Relaxed structures from a DFT study of an O vacancy near the interface of GeO2 on Ge(001)

They can include metastable forms and reference structures, such as a clean host or a free molecule. Learned potentials proposed many of the starting structures, and made any amorphous part.

A reaction's end (FGe124H7O62), relaxed in r2SCAN:
194
Lattice="11.3532 0 0 0 11.3532 0 0.4811 -0.3806 28.5721" pbc="T T T"
O 4.967 4.858 0.086
H 4.33 9.263 0.057
O 5.938 0.347 0.53
O 3.13 2.839 0.812
O 8.549 8.278 0.771
H 11.101 5.442 0.993
Ge 7.224 1.327 1.276
Ge 2.039 7.439 1.299
Ge 9.752 9.494 1.3
Ge 1.929 1.676 1.444
Ge 4.262 4.04 1.49
Ge 10.141 4.38 1.524
Ge 3.84 9.191 1.485
Ge 7.392 7.145 1.56
Ge 0.175 8.397 2.635
Ge 3.012 11.195 2.696
Ge 8.614 11.204 2.661
Ge 0.149 2.783 2.757
Ge 5.891 2.761 2.772
Ge 2.939 5.639 2.753
Ge 5.713 8.372 2.837
Ge 8.669 5.627 2.969
Ge 4.458 1.267 4.139
Ge 10.058 1.286 4.095
Ge 1.491 9.885 4.136
Ge 1.527 4.22 4.193
Ge 10.162 7.058 4.23
Ge 7.168 9.874 4.156
Ge 7.223 4.165 4.265
Ge 4.385 6.925 4.27
Ge 2.995 2.74 5.525
Ge 8.673 2.712 5.583
Ge 2.935 8.436 5.567
Ge 8.649 8.474 5.559
Ge 5.824 11.27 5.641
Ge 11.446 11.267 5.585
Ge 5.793 5.542 5.687
Ge 0.154 5.608 5.664
Ge 1.544 1.346 6.962
Ge 7.251 1.331 7.043
Ge 10.064 4.159 7.018
Ge 7.242 7.03 6.992
Ge 4.37 9.841 7.006
Ge 10.037 9.865 7.036
Ge 4.368 4.12 7.055
Ge 1.567 7.027 7.057
Ge 2.947 -0.075 8.395
Ge 0.144 2.751 8.422
Ge 8.637 5.601 8.409
Ge 5.808 8.426 8.419
Ge 11.468 8.435 8.445
Ge 8.643 -0.077 8.479
Ge 5.815 2.731 8.458
Ge 2.974 5.584 8.464
Ge 4.357 1.322 9.843
Ge 7.226 4.199 9.84
Ge 1.554 9.859 9.838
Ge 10.087 1.346 9.873
Ge 1.54 4.162 9.871
Ge 4.407 7.015 9.869
Ge 10.041 7.003 9.856
Ge 7.206 9.84 9.869
Ge 8.667 2.812 11.249
Ge 5.736 -0.114 11.255
Ge 11.509 -0.094 11.274
Ge 2.966 2.744 11.292
Ge 5.804 5.582 11.288
Ge 11.469 5.591 11.266
Ge 8.632 8.424 11.29
Ge 2.98 8.457 11.268
Ge 7.158 1.387 12.543
Ge 1.54 7.032 12.65
Ge 1.579 1.288 12.724
Ge 4.355 4.197 12.721
Ge 10.086 4.192 12.732
Ge 7.199 7.005 12.713
Ge 10.095 9.842 12.686
Ge 4.347 9.864 12.77
Ge 8.584 -0.011 13.891
Ge 5.771 2.715 14.066
Ge 11.535 2.722 14.104
Ge 2.909 5.637 14.119
Ge 8.667 5.646 14.127
Ge 11.549 8.424 14.143
Ge 5.753 8.405 14.15
Ge 2.94 -0.094 14.275
Ge 7.279 9.893 15.335
Ge 10.023 1.271 15.377
Ge 7.231 4.132 15.405
Ge 4.444 1.32 15.637
Ge 1.572 4.153 15.555
Ge 10.13 7.022 15.579
Ge 4.225 7.089 15.636
Ge 1.535 9.798 15.765
Ge 9.115 8.985 16.639
Ge 8.857 2.913 16.746
Ge 5.624 5.409 16.668
Ge 10.865 10.813 16.754
Ge 5.968 -0.141 16.857
Ge 11.267 5.312 16.918
Ge 3.304 3.084 16.983
O 9.921 4.214 17.244
Ge 2.933 8.441 17.394
O 4.555 4.252 17.472
H 6.859 0.713 17.757
F 6.478 6.246 17.955
O 8.306 8.805 18.217
O 10.868 0.294 18.344
O 8.321 2.284 18.317
H 0.431 5.626 18.304
Ge 4.667 9.937 18.459
O 2.604 2.714 18.568
O 1.98 7.425 18.588
O 3.829 -0.038 19.225
O 10.509 7.543 19.484
O 1.044 9.719 19.617
H 5.146 6.95 19.755
Ge 0.837 7.997 19.818
Ge 9.064 8.544 19.762
O 5.695 9.421 19.804
Ge 8.459 3.091 19.855
O 7.108 4.224 19.888
Ge 11.108 10.875 19.888
O 10.065 3.746 20.03
Ge 2.919 3.195 20.221
O 4.231 4.362 20.381
O 9.668 10.043 20.46
Ge 6.056 7.843 20.562
O 7.819 7.823 20.736
O 1.486 4.002 20.8
Ge 4.094 0.327 20.907
O 0.36 0.711 20.983
O 8.241 1.897 21.118
Ge 5.833 4.45 21.075
O 3.183 1.778 21.207
O 5.789 0.582 21.283
Ge 11.19 3.875 21.361
O 1.204 7.584 21.479
O 6.11 6.034 21.766
O 3.551 10.317 21.864
Ge 6.798 1.75 22.089
O 10.846 5.398 22.1
O 5.588 8.292 22.322
O 6.019 3.288 22.35
O 10.848 2.713 22.612
Ge 11.387 1.058 22.667
Ge 11.732 6.723 22.783
Ge 4.449 9.475 23.096
O 10.202 -0.066 23.233
Ge 6.118 6.744 23.478
O 10.385 7.539 23.585
O 1.446 0.954 23.692
O 7.279 1.288 23.682
O 3.518 2.91 23.741
O 7.767 6.116 23.787
O 4.548 5.976 23.936
O 1.645 6.278 23.912
O 3.263 8.577 23.982
H 3.913 3.7 24.133
O 5.183 10.693 24.091
Ge 3.17 6.912 24.527
Ge 6.718 -0.052 24.628
Ge 2.188 2.236 24.629
Ge 9.249 6.639 24.609
O 8.066 10.191 24.647
O 6.075 8.024 24.761
O 1.026 3.499 24.906
Ge 9.652 10.968 24.872
O 10.171 5.258 25.154
O 10.64 9.692 25.506
H 9.598 0.857 25.738
Ge 11.318 4.284 26.025
O 8.697 7.593 25.984
O 2.838 1.482 26.06
O 6.47 0.59 26.236
Ge 6.982 7.886 26.246
O 3.089 6.809 26.272
O 1.779 10.092 26.581
O 10.417 3.002 26.824
Ge 11.565 9.395 26.93
O 6.304 6.48 27.038
O 11.786 7.674 27.049
Ge 2.647 0.139 27.131
O 0.99 5.051 27.231
O 6.678 9.286 27.244
Ge 1.785 6.615 27.456
Ge 5.941 10.861 27.494
O 8.092 4.333 27.621
O 4.202 10.846 27.572
Ge 9.339 3.228 28.202
Ge 6.899 5.435 28.315
O 10.766 9.946 28.392
O 1.723 0.667 28.52
O 8.593 1.648 28.483

A reaction's end (FGe124H7O62), relaxed in r2SCAN:
194
Lattice="11.3532 0 0 0 11.3532 0 0.4811 -0.3806 28.5721" pbc="T T T"
O 5.03 4.83 0.115
H 4.384 9.27 0.065
O 5.809 0.56 0.596
O 3.177 2.841 0.824
O 8.588 8.24 0.798
H 11.154 5.44 1.018
Ge 7.225 1.375 1.32
Ge 2.046 7.44 1.283
Ge 9.774 9.482 1.317
Ge 1.982 1.664 1.435
Ge 4.298 4.038 1.52
Ge 10.196 4.368 1.533
Ge 3.881 9.174 1.487
Ge 7.465 7.122 1.669
Ge 0.214 8.41 2.656
Ge 3.07 11.192 2.697
Ge 8.626 11.206 2.655
Ge 0.202 2.767 2.761
Ge 5.934 2.801 2.838
Ge 2.965 5.649 2.753
Ge 5.752 8.37 2.867
Ge 8.762 5.609 3.032
Ge 10.091 1.283 4.095
Ge 1.543 9.897 4.149
Ge 4.504 1.27 4.159
Ge 1.573 4.216 4.199
Ge 7.207 9.88 4.174
Ge 7.277 4.186 4.325
Ge 4.415 6.925 4.287
Ge 10.238 7.064 4.269
Ge 3.044 2.747 5.538
Ge 0.138 -0.075 5.595
Ge 8.731 2.713 5.609
Ge 2.982 8.446 5.586
Ge 8.702 8.483 5.571
Ge 5.876 -0.075 5.662
Ge 0.226 5.607 5.69
Ge 5.836 5.569 5.725
Ge 1.594 1.36 6.976
Ge 10.126 4.168 7.038
Ge 7.298 7.061 7.017
Ge 4.425 9.847 7.022
Ge 10.09 9.873 7.05
Ge 7.307 1.335 7.064
Ge 4.415 4.125 7.076
Ge 1.629 7.03 7.081
Ge 3.008 -0.06 8.401
Ge 0.209 2.768 8.447
Ge 8.699 5.621 8.416
Ge 8.704 -0.069 8.501
Ge 5.873 2.741 8.472
Ge 3.034 5.594 8.493
Ge 0.169 8.44 8.454
Ge 5.871 8.455 8.452
Ge 7.286 4.221 9.837
Ge 1.619 9.865 9.83
Ge 4.42 1.329 9.861
Ge 10.151 1.359 9.885
Ge 1.599 4.178 9.911
Ge 4.486 7.016 9.884
Ge 10.099 7.019 9.876
Ge 7.263 9.876 9.913
Ge 8.73 2.845 11.239
Ge 0.233 -0.086 11.265
Ge 5.808 -0.063 11.315
Ge 3.05 2.759 11.311
Ge 5.881 5.585 11.31
Ge 11.517 5.612 11.306
Ge 8.683 8.433 11.31
Ge 3.06 8.473 11.252
Ge 7.224 1.492 12.592
Ge 1.646 7.048 12.642
Ge 1.656 1.293 12.712
Ge 7.257 7.014 12.745
Ge 10.156 9.867 12.669
Ge 4.451 4.192 12.755
Ge 10.106 4.209 12.761
Ge 4.42 9.852 12.778
Ge 8.665 0.054 13.858
Ge 0.238 2.728 14.062
Ge 3.009 5.636 14.113
Ge 0.282 8.446 14.096
Ge 5.884 2.811 14.208
Ge 8.681 5.652 14.204
Ge 5.805 8.389 14.185
Ge 3.039 -0.073 14.258
Ge 7.37 9.931 15.257
Ge 10.079 1.337 15.368
Ge 1.656 4.126 15.476
Ge 10.265 6.993 15.533
Ge 4.564 1.284 15.658
Ge 7.232 4.301 15.694
Ge 4.322 6.999 15.689
Ge 1.599 9.836 15.705
Ge 9.345 9.068 16.388
Ge 10.97 10.883 16.714
Ge 8.954 2.963 16.79
Ge 6.063 -0.226 16.898
Ge 3.326 3.011 16.92
Ge 11.408 5.281 16.89
F 6.793 7.816 17.09
Ge 5.614 5.525 17.192
Ge 2.944 8.417 17.23
O 10.125 4.153 17.355
O 4.447 4.215 17.585
H 7.597 8.365 17.663
H 6.915 0.627 17.836
O 8.545 8.939 18.064
H 0.68 5.637 18.217
O 8.487 2.167 18.312
Ge 4.731 9.652 18.324
O 10.673 0.099 18.382
O 2.468 2.394 18.35
O 2.105 7.46 18.556
O 3.991 10.983 19.238
O 10.683 7.416 19.276
Ge 6.179 6.88 19.388
O 5.495 8.521 19.474
O 6.663 3.812 19.554
Ge 9.16 8.236 19.592
O 1.014 9.716 19.699
Ge 8.197 2.971 19.823
Ge 0.948 7.973 19.775
Ge 10.934 10.698 19.929
Ge 2.523 2.835 20.039
O 7.886 7.136 19.975
O 9.535 4.001 20.234
O 1.026 3.637 20.41
O 3.771 4.006 20.36
O 9.603 9.669 20.512
Ge 5.433 4.3 20.742
O 5.572 6.033 20.848
Ge 3.922 0.136 20.891
O 11.309 0.653 20.98
O 2.726 1.395 21.003
O 7.992 1.817 21.119
O 5.526 0.661 21.342
Ge 10.903 3.846 21.307
O 1.243 7.535 21.441
O 3.478 10.135 21.883
Ge 6.547 1.836 22.111
O 10.897 5.388 22.075
O 5.876 3.457 22.211
O 10.635 2.718 22.607
O 5.692 8.375 22.576
Ge 11.126 1.047 22.669
Ge 0.436 6.692 22.762
Ge 4.414 9.441 23.174
O 9.928 -0.026 23.286
O 3.331 2.725 23.513
O 10.463 7.535 23.592
O 1.184 0.908 23.698
O 6.997 1.436 23.73
O 7.724 6.413 23.69
Ge 6.124 7.147 23.773
H 3.878 3.426 23.889
O 1.717 6.205 23.856
O 4.686 6.099 23.951
O 3.221 8.576 24.11
O 5.001 10.78 24.14
Ge 3.193 6.885 24.54
Ge 2.052 2.163 24.557
Ge 9.256 6.714 24.6
Ge 6.535 0.04 24.663
O 7.889 10.281 24.707
O 0.997 3.515 24.874
Ge 9.484 -0.328 24.955
O 10.06 5.237 25.097
O 6.019 8.198 25.185
O 10.515 9.756 25.541
H 9.462 0.907 25.83
O 2.8 1.46 25.972
Ge 11.249 4.289 25.971
O 8.747 7.625 26.021
O 6.378 0.666 26.291
O 3.089 6.657 26.272
Ge 7.104 8.013 26.528
O 1.728 10.139 26.516
O 10.383 2.992 26.786
O 0.455 7.696 26.912
Ge 11.537 9.415 26.891
Ge 2.654 0.137 27.087
O 0.868 5.076 27.206
O 6.411 6.612 27.299
Ge 1.745 6.601 27.424
O 6.914 9.455 27.504
O 4.192 10.777 27.52
Ge 5.935 10.932 27.575
O 8.145 4.369 27.656
Ge 9.372 3.229 28.213
O 10.808 9.912 28.407
O 1.775 0.688 28.496
O 8.605 1.662 28.514
Ge 6.971 5.418 28.452

A reaction's end (FGe124H7O62), relaxed in r2SCAN:
194
Lattice="11.3532 0 0 0 11.3532 0 0.4811 -0.3806 28.5721" pbc="T T T"
O 5.024 4.831 0.119
H 4.381 9.269 0.068
O 5.807 0.555 0.596
O 3.173 2.837 0.828
O 8.586 8.238 0.8
H 11.151 5.437 1.023
Ge 7.222 1.371 1.32
Ge 2.044 7.437 1.283
Ge 9.773 9.479 1.32
Ge 1.978 1.661 1.439
Ge 4.294 4.035 1.523
Ge 10.192 4.365 1.536
Ge 3.878 9.171 1.49
Ge 7.462 7.119 1.669
Ge 0.211 8.405 2.658
Ge 3.066 11.188 2.701
Ge 8.621 11.202 2.658
Ge 0.196 2.763 2.764
Ge 5.93 2.796 2.838
Ge 2.96 5.645 2.756
Ge 5.748 8.366 2.869
Ge 8.756 5.605 3.034
Ge 10.086 1.279 4.098
Ge 4.5 1.267 4.162
Ge 1.567 4.213 4.201
Ge 1.538 9.893 4.151
Ge 7.202 9.876 4.177
Ge 7.272 4.181 4.325
Ge 4.41 6.921 4.288
Ge 10.232 7.06 4.272
Ge 3.038 2.743 5.54
Ge 8.725 2.708 5.611
Ge 2.977 8.441 5.588
Ge 8.696 8.478 5.574
Ge 0.132 11.274 5.597
Ge 0.22 5.603 5.693
Ge 5.83 5.563 5.725
Ge 5.87 11.274 5.665
Ge 1.587 1.355 6.978
Ge 10.117 4.163 7.039
Ge 7.29 7.054 7.019
Ge 4.418 9.842 7.024
Ge 7.301 1.33 7.067
Ge 4.41 4.121 7.078
Ge 1.624 7.026 7.084
Ge 10.085 9.868 7.052
Ge 3.001 -0.066 8.404
Ge 0.2 2.764 8.447
Ge 8.692 5.616 8.42
Ge 8.696 -0.076 8.503
Ge 5.867 2.737 8.474
Ge 3.029 5.59 8.497
Ge 0.163 8.436 8.457
Ge 5.86 8.447 8.453
Ge 7.276 4.219 9.841
Ge 1.612 9.86 9.835
Ge 4.415 1.324 9.86
Ge 10.143 1.355 9.885
Ge 1.589 4.174 9.909
Ge 4.475 7.013 9.894
Ge 10.093 7.015 9.879
Ge 7.256 9.862 9.911
Ge 8.719 2.839 11.24
Ge 0.223 -0.09 11.265
Ge 5.801 -0.077 11.308
Ge 3.039 2.754 11.305
Ge 5.873 5.583 11.318
Ge 11.514 5.611 11.309
Ge 8.673 8.423 11.315
Ge 3.046 8.467 11.265
Ge 7.216 1.472 12.583
Ge 1.651 1.287 12.71
Ge 1.628 7.046 12.664
Ge 10.14 9.869 12.667
Ge 4.431 4.189 12.75
Ge 10.11 4.197 12.757
Ge 7.259 7.001 12.761
Ge 4.413 9.851 12.782
Ge 8.665 0.056 13.867
Ge 0.241 2.725 14.061
Ge 2.998 5.631 14.129
Ge 0.261 8.467 14.104
Ge 5.851 2.777 14.174
Ge 8.687 5.62 14.212
Ge 5.805 8.393 14.188
Ge 3.028 -0.079 14.26
Ge 7.367 9.942 15.266
Ge 10.096 1.33 15.374
Ge 1.636 4.123 15.495
Ge 10.276 7.024 15.564
Ge 4.545 1.283 15.66
Ge 7.194 4.224 15.661
Ge 4.321 7.001 15.696
Ge 1.593 9.836 15.713
H 8.188 7.037 16.387
Ge 9.29 9.128 16.506
F 7.288 7.22 16.652
Ge 10.984 10.893 16.738
Ge 8.934 2.936 16.777
Ge 6.056 -0.216 16.889
Ge 3.305 3.006 16.934
Ge 11.384 5.28 16.909
Ge 5.611 5.478 17.166
Ge 2.934 8.411 17.235
O 10.021 4.221 17.306
O 4.395 4.237 17.608
H 6.899 0.627 17.84
O 8.546 9.085 18.125
O 8.502 2.144 18.31
H 0.639 5.579 18.258
Ge 4.728 9.663 18.302
O 10.738 0.132 18.403
O 2.462 2.384 18.368
O 2.095 7.441 18.539
O 10.678 7.442 19.233
O 4.023 10.989 19.244
Ge 6.266 6.883 19.358
O 5.571 8.518 19.368
O 6.685 3.806 19.535
Ge 9.159 8.303 19.553
O 1.05 9.713 19.685
Ge 8.218 2.961 19.817
Ge 0.933 7.971 19.756
Ge 10.971 10.698 19.944
O 7.937 7.148 19.99
Ge 2.537 2.835 20.056
O 9.571 3.976 20.211
O 1.053 3.651 20.443
O 3.792 4 20.364
O 9.676 9.661 20.571
Ge 5.457 4.308 20.721
O 5.592 6.043 20.791
Ge 3.944 0.138 20.898
O 11.361 0.651 20.997
O 2.749 1.396 21.018
O 8.008 1.823 21.126
Ge 10.914 3.841 21.318
O 5.543 0.67 21.355
O 1.23 7.523 21.422
O 3.497 10.13 21.877
Ge 6.562 1.853 22.116
O 10.881 5.381 22.091
O 5.903 3.481 22.198
O 10.643 2.712 22.615
O 5.694 8.37 22.573
Ge 11.146 1.044 22.68
Ge 0.427 6.694 22.752
Ge 4.423 9.441 23.178
O 9.944 -0.026 23.292
O 3.343 2.739 23.528
O 10.463 7.535 23.598
O 1.199 0.914 23.717
O 6.997 1.456 23.74
O 7.721 6.405 23.693
O 1.713 6.213 23.845
Ge 6.124 7.143 23.772
H 3.873 3.458 23.894
O 4.682 6.099 23.944
O 3.226 8.581 24.113
O 5.006 10.784 24.141
Ge 3.189 6.887 24.532
Ge 2.063 2.175 24.569
Ge 9.254 6.711 24.599
Ge 6.537 0.053 24.663
O 7.89 10.293 24.704
O 1.005 3.525 24.882
Ge 9.486 -0.323 24.957
O 10.053 5.234 25.105
O 6.018 8.196 25.182
O 10.503 9.754 25.554
H 9.464 0.912 25.832
O 2.808 1.474 25.988
Ge 11.248 4.291 25.975
O 8.744 7.622 26.021
O 6.376 0.67 26.295
O 3.085 6.653 26.265
Ge 7.101 8.011 26.526
O 1.721 10.152 26.509
O 10.384 2.992 26.79
O 0.458 7.702 26.917
Ge 11.537 9.421 26.895
Ge 2.655 0.141 27.088
O 0.861 5.081 27.214
O 6.407 6.611 27.299
Ge 1.745 6.602 27.422
O 6.91 9.452 27.502
O 4.19 10.773 27.52
Ge 5.933 10.93 27.573
O 8.138 4.362 27.659
Ge 9.369 3.226 28.214
O 10.813 9.913 28.416
O 1.773 0.683 28.501
O 8.605 1.658 28.517
Ge 6.967 5.416 28.452

A reaction's end (FGe124H7O62), relaxed in r2SCAN:
194
Lattice="11.3532 0 0 0 11.3532 0 0.4811 -0.3806 28.5721" pbc="T T T"
O 5.031 4.826 0.112
H 4.385 9.275 0.067
O 5.8 0.561 0.598
O 3.181 2.833 0.824
O 8.588 8.233 0.795
H 11.159 5.425 1.014
Ge 7.222 1.372 1.318
Ge 2.044 7.44 1.279
Ge 9.771 9.479 1.312
Ge 1.983 1.658 1.437
Ge 4.3 4.033 1.519
Ge 10.199 4.357 1.534
Ge 3.882 9.17 1.489
Ge 7.466 7.116 1.67
Ge 2.965 5.643 2.749
Ge 0.213 8.406 2.655
Ge 3.071 11.185 2.701
Ge 8.624 11.199 2.654
Ge 0.204 2.757 2.766
Ge 5.935 2.796 2.84
Ge 5.753 8.363 2.869
Ge 8.764 5.6 3.031
Ge 10.094 1.268 4.097
Ge 4.509 1.262 4.162
Ge 1.579 4.207 4.201
Ge 1.545 9.887 4.152
Ge 7.211 9.868 4.178
Ge 7.284 4.175 4.327
Ge 4.418 6.914 4.287
Ge 10.241 7.053 4.27
Ge 3.05 2.736 5.543
Ge 8.737 2.698 5.612
Ge 2.986 8.433 5.589
Ge 8.706 8.468 5.575
Ge 0.14 11.264 5.6
Ge 0.231 5.595 5.692
Ge 5.841 5.556 5.726
Ge 5.88 11.267 5.666
Ge 1.6 1.344 6.978
Ge 10.139 4.145 7.04
Ge 7.306 7.04 7.024
Ge 4.43 9.833 7.025
Ge 7.314 1.319 7.07
Ge 4.425 4.112 7.083
Ge 1.635 7.016 7.086
Ge 10.095 9.854 7.057
Ge 3.013 -0.077 8.407
Ge 8.712 5.593 8.419
Ge 8.71 -0.087 8.507
Ge 0.221 2.746 8.457
Ge 5.881 2.724 8.48
Ge 3.04 5.579 8.499
Ge 0.176 8.423 8.464
Ge 5.874 8.437 8.454
Ge 7.307 4.191 9.846
Ge 1.625 9.851 9.841
Ge 4.424 1.313 9.866
Ge 10.165 1.33 9.895
Ge 1.615 4.156 9.921
Ge 4.488 7.004 9.893
Ge 10.115 6.984 9.881
Ge 7.267 9.854 9.916
Ge 0.241 -0.111 11.29
Ge 5.806 -0.084 11.316
Ge 3.063 2.74 11.332
Ge 8.749 2.808 11.255
Ge 5.896 5.566 11.298
Ge 11.54 5.583 11.321
Ge 8.691 8.401 11.299
Ge 3.06 8.461 11.268
Ge 7.244 1.438 12.599
Ge 1.66 1.283 12.741
Ge 1.663 7.025 12.666
Ge 7.263 6.99 12.739
Ge 10.17 9.802 12.671
Ge 4.496 4.172 12.758
Ge 10.139 4.165 12.774
Ge 4.408 9.858 12.796
Ge 8.664 -0.037 13.851
Ge 0.258 2.7 14.127
Ge 3.071 5.63 14.113
Ge 0.268 8.386 14.129
Ge 5.933 2.788 14.212
Ge 8.702 5.619 14.174
Ge 5.805 8.38 14.167
Ge 3.029 -0.076 14.304
Ge 7.356 9.875 15.285
Ge 10.061 1.239 15.353
Ge 1.719 4.155 15.49
Ge 10.225 6.938 15.561
Ge 4.591 1.308 15.676
Ge 7.303 4.278 15.697
Ge 4.353 7.033 15.707
Ge 1.553 9.81 15.72
Ge 9.191 8.915 16.534
Ge 10.87 10.764 16.719
Ge 9.007 2.887 16.786
Ge 3.418 3.095 16.937
Ge 11.418 5.235 16.889
Ge 6.066 11.12 16.892
O 10.445 3.792 17.249
Ge 5.734 5.586 17.169
Ge 2.918 8.429 17.255
O 4.501 4.35 17.618
H 6.952 0.568 17.844
O 8.364 8.715 18.103
O 10.713 0.135 18.345
O 8.482 2.155 18.332
O 2.57 2.434 18.349
H 0.574 5.644 18.251
F 8.817 5.664 18.332
Ge 4.703 9.696 18.32
O 2.065 7.487 18.577
H 9.231 5.195 19.069
O 3.992 11.037 19.238
Ge 6.318 6.994 19.433
O 10.665 7.467 19.379
O 5.517 8.58 19.433
O 6.612 3.806 19.534
Ge 9.116 8.294 19.626
O 1.021 9.771 19.738
Ge 8.139 2.969 19.816
Ge 0.934 8.029 19.814
Ge 10.933 10.758 19.908
Ge 2.511 2.869 20.032
O 9.489 4.068 20.176
O 0.975 3.64 20.319
O 7.857 7.324 20.327
O 3.716 4.065 20.414
O 9.574 9.779 20.464
Ge 5.396 4.355 20.715
O 5.538 6.082 20.767
Ge 3.91 0.186 20.891
O 11.28 0.732 20.951
O 2.697 1.432 21.003
O 7.985 1.894 21.173
O 5.504 0.755 21.331
Ge 10.893 3.895 21.261
O 1.269 7.596 21.478
O 3.482 10.176 21.877
O 10.905 5.45 21.994
Ge 6.511 1.917 22.137
O 5.865 3.548 22.201
Ge 11.102 1.107 22.642
O 10.599 2.782 22.56
O 5.676 8.396 22.573
Ge 0.432 6.729 22.758
Ge 4.403 9.467 23.171
O 9.907 0.043 23.277
O 3.333 2.75 23.524
O 10.445 7.546 23.587
O 1.163 0.96 23.663
O 7.705 6.419 23.699
O 6.943 1.506 23.756
Ge 6.112 7.169 23.77
H 3.857 3.472 23.893
O 4.67 6.124 23.941
O 1.696 6.22 23.862
O 3.205 8.601 24.102
O 4.99 10.806 24.136
Ge 3.178 6.909 24.532
Ge 2.04 2.187 24.551
Ge 9.239 6.726 24.596
Ge 6.517 0.08 24.665
O 7.878 10.331 24.685
Ge 9.474 -0.287 24.945
O 0.978 3.534 24.861
O 10.047 5.246 25.08
O 6.012 8.216 25.184
O 10.5 9.788 25.525
H 9.455 0.938 25.834
O 2.773 1.469 25.965
Ge 11.235 4.306 25.966
O 8.74 7.644 26.017
O 6.365 0.684 26.301
O 3.079 6.68 26.265
Ge 7.094 8.02 26.528
O 1.711 10.152 26.505
O 10.378 3.003 26.78
O 11.794 7.71 26.889
Ge 11.518 9.43 26.875
Ge 2.641 0.145 27.081
O 0.856 5.094 27.197
O 6.408 6.615 27.297
Ge 1.732 6.62 27.414
O 6.908 9.465 27.5
O 4.18 10.781 27.51
Ge 5.923 10.938 27.576
O 8.146 4.372 27.655
Ge 9.37 3.228 28.213
O 10.793 9.913 28.398
O 1.77 0.69 28.497
O 8.6 1.661 28.509
Ge 6.969 5.418 28.451
